Relaxed structures from a DFT study of these cases:
- a 2-atom Mo cluster on bare rutile TiO2(110)
- a single Mo adatom on bare rutile TiO2(110)
- a 3-atom Mo cluster on bare rutile TiO2(110)
- a 4-atom Mo cluster on bare rutile TiO2(110)
- a 5-atom Mo cluster on bare rutile TiO2(110)
- a 6-atom Mo cluster on bare rutile TiO2(110)

They can include metastable forms and reference structures, such as a clean host or a free molecule. Learned potentials proposed many of the starting structures, and made any amorphous part.

A slab (H12Mo5O78Ti36, net moment 2 μB), relaxed in r2SCAN+rVV10 with the first 54 atoms held:
131
Lattice="10.9719 0 0 3.3121 10.4601 0 0 0 28.6" pbc="T T F"
H 0.693 0.504 2
H 3.074 2.247 2
H 5.455 3.991 2
H 7.836 5.734 2
H 10.216 7.477 2
H 12.597 9.221 2
H 6.2 1.511 2.433
O 2.484 1.582 2.391
O 4.865 3.325 2.391
H 8.581 3.255 2.433
H 10.962 4.998 2.433
O 7.245 5.068 2.391
H 2.371 6.741 2.433
O 9.626 6.812 2.391
H 4.751 8.485 2.433
O 12.007 8.555 2.391
H 7.132 10.228 2.433
O 3.415 10.298 2.391
O 6.676 0.872 3.001
O 9.057 2.615 3.001
O 11.438 4.358 3.001
O 2.846 6.102 3.001
O 5.227 7.845 3.001
O 7.608 9.588 3.001
Ti 0 0 4.27
Ti 5.486 0 4.27
O 9.032 0.152 4.27
O 4.321 1.591 4.27
Ti 2.381 1.743 4.27
Ti 7.867 1.743 4.27
O 11.413 1.895 4.27
O 6.701 3.335 4.27
Ti 4.761 3.487 4.27
Ti 10.247 3.487 4.27
O 2.821 3.639 4.27
O 9.082 5.078 4.27
Ti 1.656 5.23 4.27
Ti 7.142 5.23 4.27
O 5.202 5.382 4.27
O 11.463 6.822 4.27
Ti 4.037 6.973 4.27
Ti 9.523 6.973 4.27
O 7.583 7.125 4.27
O 2.871 8.565 4.27
Ti 6.417 8.717 4.27
Ti 11.903 8.717 4.27
O 9.964 8.869 4.27
O 5.252 10.308 4.27
O 6.676 0.872 5.538
O 9.057 2.615 5.538
O 11.438 4.358 5.538
O 2.846 6.102 5.538
O 5.227 7.845 5.538
O 7.608 9.588 5.538
O 2.424 1.733 6.298
O 4.808 3.484 6.305
O 7.16 5.197 6.309
O 9.526 6.947 6.303
O 11.914 8.683 6.31
O 3.336 10.436 6.3
Ti 1.257 0.874 7.401
Ti 13.098 9.54 7.427
O 8.644 0.69 7.509
O 11.038 2.444 7.512
Ti 9.075 2.578 7.511
Ti 3.692 2.662 7.517
O 2.428 4.201 7.531
Ti 8.3 6.013 7.525
O 7.182 7.691 7.546
Ti 5.279 7.819 7.516
Ti 10.647 7.781 7.483
O 9.565 9.415 7.546
Ti 6.694 0.841 7.586
O 4.761 1.01 7.578
O 7.152 2.745 7.602
Ti 5.964 4.342 7.633
Ti 11.476 4.33 7.573
O 9.522 4.489 7.588
O 4.787 5.948 7.566
Ti 2.841 6.098 7.556
O 11.885 6.242 7.555
O 3.293 7.999 7.564
O 5.681 9.74 7.56
Ti 7.624 9.58 7.685
O 2.376 1.729 8.834
O 4.755 3.455 8.838
O 7.134 5.273 8.82
O 0.016 0.003 8.852
O 9.557 6.981 8.859
O 11.924 8.728 8.855
O 9.18 2.481 9.493
O 5.257 7.881 9.514
O 6.745 0.762 9.552
O 11.536 4.306 9.556
O 2.797 6.114 9.555
O 7.635 9.588 9.588
Ti 2.4 1.725 10.598
Ti 3.991 7.081 10.628
Ti 11.927 8.731 10.625
Ti 3.342 10.452 10.61
O 6.75 3.276 10.742
Ti 10.367 3.378 10.689
O 9.134 5.049 10.697
Ti 9.651 6.992 10.73
Ti 7.929 1.621 10.786
Ti 7.126 5.233 10.812
O 5.141 5.325 10.802
O 9.116 0.112 11.049
O 4.253 1.51 10.958
O 11.457 1.837 11.014
Ti 4.752 3.382 11.003
O 2.767 3.544 11.013
O 11.559 6.887 11.002
O 7.705 7.179 10.997
O 2.892 8.597 10.968
Ti 6.424 8.788 10.981
O 10.064 8.873 11.044
O 5.231 10.325 11.012
Ti 1.713 5.217 11.096
Ti 8.839 10.45 11.067
O 6.681 1.063 12.104
O 9.014 2.752 12.065
O 11.284 4.491 12.106
O 3.08 6.031 12.114
O 5.31 7.714 12.056
O 7.66 9.509 12.155
Mo 7.088 3.515 12.75
Mo 9.147 4.982 12.705
Mo 5.081 5.534 12.829
Mo 7.528 6.608 12.953
Mo 4.849 3.46 13.606

A slab (H12Mo5O78Ti36, net moment 2 μB), relaxed in r2SCAN+rVV10 with the first 54 atoms held:
131
Lattice="10.9719 0 0 3.3121 10.4601 0 0 0 28.6" pbc="T T F"
H 0.693 0.504 2
H 3.074 2.247 2
H 5.455 3.991 2
H 7.836 5.734 2
H 10.216 7.477 2
H 12.597 9.221 2
H 6.2 1.511 2.433
O 2.484 1.582 2.391
O 4.865 3.325 2.391
H 8.581 3.255 2.433
H 10.962 4.998 2.433
O 7.245 5.068 2.391
H 2.371 6.741 2.433
O 9.626 6.812 2.391
H 4.751 8.485 2.433
O 12.007 8.555 2.391
H 7.132 10.228 2.433
O 3.415 10.298 2.391
O 6.676 0.872 3.001
O 9.057 2.615 3.001
O 11.438 4.358 3.001
O 2.846 6.102 3.001
O 5.227 7.845 3.001
O 7.608 9.588 3.001
Ti 0 0 4.27
Ti 5.486 0 4.27
O 9.032 0.152 4.27
O 4.321 1.591 4.27
Ti 2.381 1.743 4.27
Ti 7.867 1.743 4.27
O 11.413 1.895 4.27
O 6.701 3.335 4.27
Ti 4.761 3.487 4.27
Ti 10.247 3.487 4.27
O 2.821 3.639 4.27
O 9.082 5.078 4.27
Ti 1.656 5.23 4.27
Ti 7.142 5.23 4.27
O 5.202 5.382 4.27
O 11.463 6.822 4.27
Ti 4.037 6.973 4.27
Ti 9.523 6.973 4.27
O 7.583 7.125 4.27
O 2.871 8.565 4.27
Ti 6.417 8.717 4.27
Ti 11.903 8.717 4.27
O 9.964 8.869 4.27
O 5.252 10.308 4.27
O 6.676 0.872 5.538
O 9.057 2.615 5.538
O 11.438 4.358 5.538
O 2.846 6.102 5.538
O 5.227 7.845 5.538
O 7.608 9.588 5.538
O 2.401 1.731 6.304
O 4.792 3.484 6.307
O 7.172 5.228 6.304
O 9.543 6.963 6.306
O 11.912 8.698 6.305
O 3.32 10.44 6.308
Ti 1.19 0.839 7.437
Ti 3.614 2.624 7.437
O 8.626 0.704 7.55
O 4.748 1.032 7.535
O 11.013 2.438 7.528
O 2.435 4.19 7.527
Ti 11.451 4.345 7.524
Ti 6.035 4.401 7.488
O 4.808 5.943 7.548
Ti 13.044 9.536 7.487
Ti 7.632 9.568 7.52
O 5.665 9.738 7.535
Ti 6.683 0.886 7.587
Ti 9.075 2.585 7.584
O 7.136 2.767 7.56
O 9.514 4.489 7.583
Ti 2.876 6.085 7.582
Ti 8.388 6.115 7.557
O 11.904 6.239 7.584
O 7.17 7.689 7.568
Ti 5.222 7.846 7.587
Ti 10.703 7.808 7.561
O 3.292 7.986 7.56
O 9.559 9.44 7.569
O 9.54 6.964 8.805
O 0.026 0.004 8.861
O 2.393 1.739 8.859
O 4.763 3.472 8.861
O 7.135 5.207 8.854
O 11.94 8.726 8.854
O 11.521 4.255 9.495
O 7.558 9.666 9.491
O 6.676 0.941 9.571
O 9.09 2.522 9.575
O 2.935 6.05 9.574
O 5.17 7.874 9.572
Ti 0.031 0.001 10.639
Ti 2.393 1.736 10.63
Ti 4.763 3.466 10.639
Ti 5.464 0.099 10.737
Ti 10.298 3.37 10.743
Ti 1.765 5.155 10.741
O 7.553 7.097 10.743
Ti 6.342 8.775 10.735
O 10.011 8.897 10.743
O 9.064 5.029 10.753
Ti 7.076 5.163 10.754
O 11.526 6.831 10.753
Ti 9.539 6.964 10.795
Ti 11.999 8.768 10.756
O 9.122 0.175 11.03
O 4.295 1.592 11.036
O 11.468 1.876 11.044
O 6.642 3.29 11.03
O 2.835 3.587 11.042
O 5.165 5.31 11.031
O 2.943 8.615 11.029
O 5.272 10.34 11.037
Ti 7.884 1.735 11.131
Ti 4.052 6.964 11.132
O 11.299 4.558 12.04
O 7.775 9.371 12.034
O 6.731 0.637 12.131
O 9.031 2.821 12.133
O 2.668 6.195 12.132
O 5.445 7.729 12.131
Mo 9.303 5.129 12.799
Mo 11.359 6.634 12.799
Mo 7.703 7.296 12.786
Mo 9.777 8.814 12.786
Mo 9.533 6.972 14.367

A slab (H12Mo5O78Ti36, net moment 0.7 μB), relaxed in r2SCAN+rVV10 with the first 54 atoms held:
131
Lattice="10.9719 0 0 3.3121 10.4601 0 0 0 28.6" pbc="T T F"
H 0.693 0.504 2
H 3.074 2.247 2
H 5.455 3.991 2
H 7.836 5.734 2
H 10.216 7.477 2
H 12.597 9.221 2
H 6.2 1.511 2.433
O 2.484 1.582 2.391
O 4.865 3.325 2.391
H 8.581 3.255 2.433
H 10.962 4.998 2.433
O 7.245 5.068 2.391
H 2.371 6.741 2.433
O 9.626 6.812 2.391
H 4.751 8.485 2.433
O 12.007 8.555 2.391
H 7.132 10.228 2.433
O 3.415 10.298 2.391
O 6.676 0.872 3.001
O 9.057 2.615 3.001
O 11.438 4.358 3.001
O 2.846 6.102 3.001
O 5.227 7.845 3.001
O 7.608 9.588 3.001
Ti 0 0 4.27
Ti 5.486 0 4.27
O 9.032 0.152 4.27
O 4.321 1.591 4.27
Ti 2.381 1.743 4.27
Ti 7.867 1.743 4.27
O 11.413 1.895 4.27
O 6.701 3.335 4.27
Ti 4.761 3.487 4.27
Ti 10.247 3.487 4.27
O 2.821 3.639 4.27
O 9.082 5.078 4.27
Ti 1.656 5.23 4.27
Ti 7.142 5.23 4.27
O 5.202 5.382 4.27
O 11.463 6.822 4.27
Ti 4.037 6.973 4.27
Ti 9.523 6.973 4.27
O 7.583 7.125 4.27
O 2.871 8.565 4.27
Ti 6.417 8.717 4.27
Ti 11.903 8.717 4.27
O 9.964 8.869 4.27
O 5.252 10.308 4.27
O 6.676 0.872 5.538
O 9.057 2.615 5.538
O 11.438 4.358 5.538
O 2.846 6.102 5.538
O 5.227 7.845 5.538
O 7.608 9.588 5.538
O 2.388 1.725 6.307
O 4.765 3.466 6.311
O 7.16 5.22 6.307
O 9.555 6.975 6.31
O 11.933 8.715 6.307
O 3.33 10.452 6.307
Ti 5.938 4.318 7.419
Ti 8.39 6.112 7.42
Ti 3.494 2.547 7.525
Ti 9.084 2.586 7.508
O 7.112 2.768 7.53
O 2.412 4.195 7.546
O 9.507 4.523 7.53
O 4.803 5.922 7.526
O 11.899 6.253 7.549
O 7.197 7.675 7.523
Ti 5.245 7.828 7.511
Ti 10.815 7.907 7.522
O 9.567 9.434 7.54
O 8.617 0.722 7.568
Ti 1.185 0.832 7.563
Ti 6.664 0.879 7.577
O 4.741 1.01 7.55
O 11.004 2.47 7.569
Ti 11.442 4.375 7.577
Ti 2.86 6.073 7.571
O 3.307 7.973 7.577
Ti 7.64 9.569 7.571
Ti 13.145 9.594 7.566
O 5.695 9.721 7.578
O 3.332 10.447 8.792
O 2.418 1.758 8.858
O 4.791 3.492 8.864
O 7.154 5.226 8.867
O 9.522 6.955 8.864
O 11.893 8.694 8.858
O 8.998 2.706 9.483
O 5.314 7.737 9.489
O 6.606 0.909 9.563
O 11.437 4.439 9.564
O 2.879 6.001 9.566
O 7.698 9.54 9.566
Ti 4.785 3.477 10.639
Ti 7.156 5.223 10.624
Ti 9.536 6.957 10.638
O 9.016 0.151 10.68
Ti 7.799 1.801 10.72
O 11.43 1.919 10.68
Ti 10.222 3.576 10.72
Ti 4.085 6.859 10.724
O 2.871 8.519 10.719
Ti 6.521 8.643 10.725
O 5.308 10.303 10.72
Ti 2.434 1.79 10.84
Ti 11.854 8.688 10.84
Ti 3.327 10.452 10.774
O 4.408 1.663 11.041
O 6.715 3.379 11.03
O 2.937 3.676 11.028
O 9.047 5.086 11.03
O 5.263 5.356 11.033
O 11.378 6.769 11.046
O 7.6 7.067 11.035
O 9.905 8.777 11.035
Ti 1.666 5.228 11.108
Ti 8.807 10.456 11.108
O 9.217 2.408 12.031
O 5.091 8.041 12.031
O 6.912 0.728 12.115
O 11.514 4.099 12.115
O 2.809 6.328 12.116
O 7.414 9.699 12.116
Mo 9.126 0.295 12.728
Mo 11.259 1.857 12.728
Mo 3.08 8.617 12.766
Mo 5.151 10.133 12.766
Mo 10.969 0.015 14.32

A slab (H12Mo5O78Ti36, net moment 1.4 μB), relaxed in r2SCAN+rVV10 with the first 54 atoms held:
131
Lattice="10.9719 0 0 3.3121 10.4601 0 0 0 28.6" pbc="T T F"
H 0.693 0.504 2
H 3.074 2.247 2
H 5.455 3.991 2
H 7.836 5.734 2
H 10.216 7.477 2
H 12.597 9.221 2
H 6.2 1.511 2.433
O 2.484 1.582 2.391
O 4.865 3.325 2.391
H 8.581 3.255 2.433
H 10.962 4.998 2.433
O 7.245 5.068 2.391
H 2.371 6.741 2.433
O 9.626 6.812 2.391
H 4.751 8.485 2.433
O 12.007 8.555 2.391
H 7.132 10.228 2.433
O 3.415 10.298 2.391
O 6.676 0.872 3.001
O 9.057 2.615 3.001
O 11.438 4.358 3.001
O 2.846 6.102 3.001
O 5.227 7.845 3.001
O 7.608 9.588 3.001
Ti 0 0 4.27
Ti 5.486 0 4.27
O 9.032 0.152 4.27
O 4.321 1.591 4.27
Ti 2.381 1.743 4.27
Ti 7.867 1.743 4.27
O 11.413 1.895 4.27
O 6.701 3.335 4.27
Ti 4.761 3.487 4.27
Ti 10.247 3.487 4.27
O 2.821 3.639 4.27
O 9.082 5.078 4.27
Ti 1.656 5.23 4.27
Ti 7.142 5.23 4.27
O 5.202 5.382 4.27
O 11.463 6.822 4.27
Ti 4.037 6.973 4.27
Ti 9.523 6.973 4.27
O 7.583 7.125 4.27
O 2.871 8.565 4.27
Ti 6.417 8.717 4.27
Ti 11.903 8.717 4.27
O 9.964 8.869 4.27
O 5.252 10.308 4.27
O 6.676 0.872 5.538
O 9.057 2.615 5.538
O 11.438 4.358 5.538
O 2.846 6.102 5.538
O 5.227 7.845 5.538
O 7.608 9.588 5.538
O 2.385 1.721 6.296
O 4.774 3.47 6.303
O 7.163 5.218 6.294
O 9.554 6.97 6.293
O 11.934 8.714 6.3
O 3.323 10.443 6.302
Ti 5.956 4.342 7.437
Ti 8.388 6.122 7.42
Ti 1.143 0.816 7.523
Ti 6.673 0.868 7.519
Ti 3.514 2.554 7.478
Ti 9.081 2.612 7.524
O 7.12 2.773 7.544
O 2.418 4.186 7.539
O 9.513 4.518 7.546
O 4.812 5.925 7.531
Ti 2.858 6.077 7.519
O 7.197 7.68 7.534
Ti 5.249 7.845 7.524
Ti 10.809 7.896 7.526
O 9.568 9.435 7.548
O 8.616 0.721 7.58
O 4.739 1.016 7.55
O 11.01 2.463 7.576
O 11.902 6.248 7.56
O 3.307 7.971 7.593
Ti 13.095 9.57 7.622
O 5.69 9.727 7.588
Ti 11.453 4.365 7.659
Ti 7.637 9.577 7.656
O 2.423 1.758 8.843
O 4.789 3.492 8.841
O 7.168 5.234 8.841
O 9.517 6.954 8.835
O 11.886 8.687 8.836
O 3.324 10.453 8.798
O 6.591 0.906 9.544
O 9.037 2.691 9.526
O 2.879 5.976 9.544
O 5.319 7.767 9.525
O 11.449 4.423 9.605
O 7.697 9.546 9.604
Ti 4.81 3.501 10.612
Ti 7.203 5.254 10.622
Ti 9.493 6.931 10.625
O 8.992 0.128 10.739
Ti 2.494 1.803 10.735
Ti 7.717 1.797 10.654
O 11.46 1.923 10.732
Ti 4.064 6.783 10.658
O 2.861 8.505 10.737
O 5.313 10.314 10.726
Ti 10.167 3.552 10.843
Ti 6.478 8.59 10.838
Ti 3.317 10.443 10.781
O 4.406 1.667 10.995
O 6.712 3.37 11.001
O 2.941 3.667 11.001
O 5.26 5.352 11.008
O 11.4 6.742 11.025
Ti 11.827 8.636 10.997
O 9.892 8.803 11.029
O 9.094 5.083 11.105
Ti 12.609 5.203 11.096
O 7.613 7.106 11.111
Ti 8.79 10.42 11.096
O 6.946 0.807 12.089
O 9.222 2.478 12.121
O 2.885 6.349 12.089
O 5.168 8.016 12.122
O 11.578 4.08 12.159
O 7.406 9.78 12.157
Mo 9.161 0.404 12.718
Mo 11.451 1.789 12.719
Mo 3.177 8.592 12.716
Mo 5.193 10.347 12.714
Mo 12.027 8.784 13.614

A slab (H12Mo5O78Ti36, net moment 1.4 μB), relaxed in r2SCAN+rVV10 with the first 54 atoms held:
131
Lattice="10.9719 0 0 3.3121 10.4601 0 0 0 28.6" pbc="T T F"
H 0.693 0.504 2
H 3.074 2.247 2
H 5.455 3.991 2
H 7.836 5.734 2
H 10.216 7.477 2
H 12.597 9.221 2
H 6.2 1.511 2.433
O 2.484 1.582 2.391
O 4.865 3.325 2.391
H 8.581 3.255 2.433
H 10.962 4.998 2.433
O 7.245 5.068 2.391
H 2.371 6.741 2.433
O 9.626 6.812 2.391
H 4.751 8.485 2.433
O 12.007 8.555 2.391
H 7.132 10.228 2.433
O 3.415 10.298 2.391
O 6.676 0.872 3.001
O 9.057 2.615 3.001
O 11.438 4.358 3.001
O 2.846 6.102 3.001
O 5.227 7.845 3.001
O 7.608 9.588 3.001
Ti 0 0 4.27
Ti 5.486 0 4.27
O 9.032 0.152 4.27
O 4.321 1.591 4.27
Ti 2.381 1.743 4.27
Ti 7.867 1.743 4.27
O 11.413 1.895 4.27
O 6.701 3.335 4.27
Ti 4.761 3.487 4.27
Ti 10.247 3.487 4.27
O 2.821 3.639 4.27
O 9.082 5.078 4.27
Ti 1.656 5.23 4.27
Ti 7.142 5.23 4.27
O 5.202 5.382 4.27
O 11.463 6.822 4.27
Ti 4.037 6.973 4.27
Ti 9.523 6.973 4.27
O 7.583 7.125 4.27
O 2.871 8.565 4.27
Ti 6.417 8.717 4.27
Ti 11.903 8.717 4.27
O 9.964 8.869 4.27
O 5.252 10.308 4.27
O 6.676 0.872 5.538
O 9.057 2.615 5.538
O 11.438 4.358 5.538
O 2.846 6.102 5.538
O 5.227 7.845 5.538
O 7.608 9.588 5.538
O 2.403 1.721 6.298
O 4.799 3.476 6.297
O 7.183 5.229 6.306
O 9.536 6.948 6.306
O 11.91 8.693 6.295
O 3.33 10.435 6.299
Ti 3.618 2.628 7.408
O 8.631 0.695 7.538
Ti 1.196 0.827 7.45
O 11.025 2.434 7.511
O 2.446 4.187 7.522
Ti 11.448 4.331 7.52
Ti 6.063 4.398 7.506
O 4.808 5.94 7.54
Ti 5.223 7.831 7.54
Ti 10.677 7.77 7.51
O 3.287 7.986 7.548
Ti 13.045 9.543 7.464
Ti 7.652 9.579 7.531
O 4.747 1.027 7.565
Ti 9.074 2.585 7.565
O 7.137 2.759 7.576
O 9.525 4.491 7.597
Ti 2.875 6.086 7.604
Ti 8.34 6.092 7.64
O 11.9 6.24 7.588
O 7.17 7.687 7.578
O 9.563 9.432 7.56
O 5.673 9.746 7.561
Ti 6.69 0.868 7.698
O 0.014 0.007 8.836
O 2.394 1.748 8.845
O 4.756 3.472 8.838
O 7.135 5.194 8.843
O 9.53 7 8.817
O 11.939 8.735 8.841
O 9.117 2.496 9.543
O 11.538 4.247 9.501
O 5.153 7.863 9.54
O 7.631 9.628 9.535
O 6.709 0.886 9.607
O 2.928 6.055 9.589
Ti 2.391 1.726 10.613
Ti 4.765 3.469 10.604
Ti 6.308 8.795 10.617
Ti 3.31 10.445 10.63
O 9.106 5.022 10.745
Ti 1.72 5.101 10.731
O 11.524 6.812 10.746
Ti 12.049 8.785 10.684
Ti 10.269 3.304 10.761
Ti 9.521 6.977 10.809
O 7.528 7.071 10.766
Ti 5.433 0.045 10.981
O 4.289 1.609 11.021
O 11.501 1.873 11.046
O 6.619 3.263 10.974
O 2.852 3.58 11.02
Ti 7.116 5.127 10.959
O 5.151 5.285 11.017
O 10.061 8.913 10.968
O 5.285 10.346 10.972
O 9.1 0.183 11.098
Ti 7.856 1.692 11.086
Ti 4.029 6.938 11.106
O 2.968 8.594 11.054
O 9.055 2.831 12.095
O 11.37 4.506 12.075
O 5.479 7.773 12.094
O 7.697 9.457 12.1
O 6.707 0.762 12.178
O 2.691 6.219 12.151
Mo 9.467 5.264 12.736
Mo 11.505 6.765 12.751
Mo 7.489 7.301 12.781
Mo 9.932 8.435 12.94
Mo 7.27 5.261 13.648

A slab (H12Mo5O78Ti36, net moment 0.2 μB), relaxed in r2SCAN+rVV10 with the first 54 atoms held:
131
Lattice="10.9719 0 0 3.3121 10.4601 0 0 0 28.6" pbc="T T F"
H 0.693 0.504 2
H 3.074 2.247 2
H 5.455 3.991 2
H 7.836 5.734 2
H 10.216 7.477 2
H 12.597 9.221 2
H 6.2 1.511 2.433
O 2.484 1.582 2.391
O 4.865 3.325 2.391
H 8.581 3.255 2.433
H 10.962 4.998 2.433
O 7.245 5.068 2.391
H 2.371 6.741 2.433
O 9.626 6.812 2.391
H 4.751 8.485 2.433
O 12.007 8.555 2.391
H 7.132 10.228 2.433
O 3.415 10.298 2.391
O 6.676 0.872 3.001
O 9.057 2.615 3.001
O 11.438 4.358 3.001
O 2.846 6.102 3.001
O 5.227 7.845 3.001
O 7.608 9.588 3.001
Ti 0 0 4.27
Ti 5.486 0 4.27
O 9.032 0.152 4.27
O 4.321 1.591 4.27
Ti 2.381 1.743 4.27
Ti 7.867 1.743 4.27
O 11.413 1.895 4.27
O 6.701 3.335 4.27
Ti 4.761 3.487 4.27
Ti 10.247 3.487 4.27
O 2.821 3.639 4.27
O 9.082 5.078 4.27
Ti 1.656 5.23 4.27
Ti 7.142 5.23 4.27
O 5.202 5.382 4.27
O 11.463 6.822 4.27
Ti 4.037 6.973 4.27
Ti 9.523 6.973 4.27
O 7.583 7.125 4.27
O 2.871 8.565 4.27
Ti 6.417 8.717 4.27
Ti 11.903 8.717 4.27
O 9.964 8.869 4.27
O 5.252 10.308 4.27
O 6.676 0.872 5.538
O 9.057 2.615 5.538
O 11.438 4.358 5.538
O 2.846 6.102 5.538
O 5.227 7.845 5.538
O 7.608 9.588 5.538
O 2.4 1.733 6.306
O 4.769 3.468 6.305
O 7.148 5.21 6.31
O 9.542 6.962 6.307
O 11.935 8.715 6.31
O 3.343 10.458 6.305
Ti 8.325 6.077 7.437
Ti 10.754 7.856 7.437
O 8.643 0.709 7.549
Ti 5.902 4.303 7.483
Ti 11.448 4.353 7.52
O 9.491 4.515 7.54
O 4.798 5.928 7.549
O 11.885 6.269 7.54
O 7.187 7.661 7.528
O 9.582 9.414 7.528
Ti 7.623 9.577 7.519
Ti 13.177 9.63 7.483
Ti 1.243 0.89 7.558
Ti 6.703 0.86 7.581
O 4.759 1.013 7.584
O 11.002 2.456 7.572
Ti 3.553 2.582 7.56
Ti 9.057 2.61 7.581
O 7.117 2.76 7.56
O 2.42 4.207 7.572
Ti 2.86 6.107 7.581
Ti 5.239 7.823 7.581
O 3.303 8.002 7.56
O 5.681 9.723 7.583
O 2.394 1.738 8.806
O 4.797 3.497 8.858
O 7.169 5.234 8.867
O 9.536 6.968 8.866
O 11.904 8.701 8.867
O 3.305 10.439 8.857
O 11.388 4.436 9.495
O 7.691 9.485 9.494
O 6.766 0.819 9.575
O 9.001 2.643 9.576
O 2.847 6.171 9.575
O 5.26 7.751 9.575
Ti 7.173 5.232 10.639
Ti 9.538 6.964 10.632
Ti 11.903 8.696 10.639
O 4.385 1.602 10.745
O 11.38 1.865 10.747
Ti 10.173 3.54 10.735
O 2.871 3.669 10.748
Ti 12.61 5.325 10.736
Ti 6.467 8.602 10.735
O 5.234 10.258 10.745
Ti 8.904 10.386 10.735
Ti 14.221 10.393 10.748
Ti 2.396 1.734 10.793
Ti 4.856 3.534 10.75
O 8.994 0.074 11.033
O 6.772 3.392 11.029
O 9.099 5.111 11.034
O 5.299 5.403 11.033
O 11.437 6.824 11.033
O 7.639 7.103 11.038
O 2.806 8.523 11.028
O 9.979 8.816 11.038
Ti 7.883 1.733 11.127
Ti 4.053 6.963 11.127
O 11.606 4.139 12.035
O 7.47 9.788 12.034
O 6.493 0.97 12.129
O 9.271 2.498 12.13
O 2.904 5.87 12.13
O 5.199 8.058 12.13
Mo 4.224 1.403 12.791
Mo 11.541 2.063 12.791
Mo 2.634 3.575 12.791
Mo 5.471 10.351 12.79
Mo 2.396 1.732 14.367

A slab (H12Mo5O78Ti36), relaxed in PBEsol with the first 54 atoms held:
131
Lattice="10.9719 0 0 3.3121 10.4601 0 0 0 28.6" pbc="T T F"
H 0.693 0.504 2
H 3.074 2.247 2
H 5.455 3.991 2
H 7.836 5.734 2
H 10.216 7.477 2
H 12.597 9.221 2
H 6.2 1.511 2.433
O 2.484 1.582 2.391
O 4.865 3.325 2.391
H 8.581 3.255 2.433
H 10.962 4.998 2.433
O 7.245 5.068 2.391
H 2.371 6.741 2.433
O 9.626 6.812 2.391
H 4.751 8.485 2.433
O 12.007 8.555 2.391
H 7.132 10.228 2.433
O 3.415 10.298 2.391
O 6.676 0.872 3.001
O 9.057 2.615 3.001
O 11.438 4.358 3.001
O 2.846 6.102 3.001
O 5.227 7.845 3.001
O 7.608 9.588 3.001
Ti 0 0 4.27
Ti 5.486 0 4.27
O 9.032 0.152 4.27
O 4.321 1.591 4.27
Ti 2.381 1.743 4.27
Ti 7.867 1.743 4.27
O 11.413 1.895 4.27
O 6.701 3.335 4.27
Ti 4.761 3.487 4.27
Ti 10.247 3.487 4.27
O 2.821 3.639 4.27
O 9.082 5.078 4.27
Ti 1.656 5.23 4.27
Ti 7.142 5.23 4.27
O 5.202 5.382 4.27
O 11.463 6.822 4.27
Ti 4.037 6.973 4.27
Ti 9.523 6.973 4.27
O 7.583 7.125 4.27
O 2.871 8.565 4.27
Ti 6.417 8.717 4.27
Ti 11.903 8.717 4.27
O 9.964 8.869 4.27
O 5.252 10.308 4.27
O 6.676 0.872 5.538
O 9.057 2.615 5.538
O 11.438 4.358 5.538
O 2.846 6.102 5.538
O 5.227 7.845 5.538
O 7.608 9.588 5.538
O 2.388 1.721 6.298
O 4.774 3.468 6.308
O 7.167 5.22 6.307
O 9.552 6.967 6.304
O 11.939 8.716 6.3
O 3.323 10.441 6.301
Ti 5.939 4.332 7.425
Ti 8.389 6.124 7.42
Ti 1.146 0.82 7.516
Ti 6.671 0.871 7.502
O 4.739 1.012 7.55
Ti 3.501 2.543 7.501
Ti 9.08 2.612 7.515
O 2.416 4.186 7.538
O 4.815 5.926 7.54
Ti 2.86 6.073 7.502
O 7.2 7.676 7.548
Ti 5.246 7.848 7.515
Ti 10.823 7.905 7.524
O 9.569 9.434 7.545
O 8.616 0.723 7.588
O 11.011 2.466 7.578
O 7.122 2.775 7.554
Ti 11.453 4.367 7.627
O 9.512 4.52 7.561
O 11.902 6.248 7.558
O 3.309 7.969 7.602
Ti 7.641 9.575 7.627
Ti 13.1 9.574 7.62
O 5.695 9.726 7.59
O 2.429 1.762 8.848
O 11.886 8.686 8.837
O 3.328 10.454 8.787
O 4.795 3.495 8.851
O 7.166 5.231 8.864
O 9.527 6.96 8.861
O 6.567 0.896 9.547
O 9.044 2.691 9.543
O 2.863 5.955 9.546
O 5.321 7.776 9.543
O 11.455 4.438 9.627
O 7.713 9.546 9.627
Ti 7.702 1.772 10.635
Ti 4.808 3.498 10.619
Ti 7.17 5.229 10.619
Ti 4.036 6.777 10.636
Ti 9.531 6.957 10.63
O 8.998 0.131 10.71
O 11.458 1.925 10.691
O 2.864 8.508 10.709
O 5.316 10.312 10.688
Ti 2.504 1.81 10.764
Ti 10.162 3.549 10.828
Ti 6.473 8.586 10.828
Ti 3.331 10.452 10.752
O 4.429 1.673 11.017
O 6.735 3.381 11.006
O 2.955 3.686 11.022
O 5.278 5.37 11.012
Ti 11.846 8.651 11.015
O 9.064 5.093 11.063
Ti 12.598 5.18 11.08
O 11.377 6.737 11.063
O 7.614 7.073 11.068
O 9.88 8.782 11.067
Ti 8.765 10.416 11.079
O 6.987 0.803 12.084
O 2.896 6.388 12.083
O 9.272 2.478 12.16
O 11.609 4.039 12.167
O 5.183 8.061 12.16
O 7.377 9.82 12.166
Mo 9.182 0.419 12.668
Mo 11.459 1.82 12.658
Mo 3.194 8.599 12.667
Mo 5.219 10.344 12.656
Mo 12.043 8.795 13.58
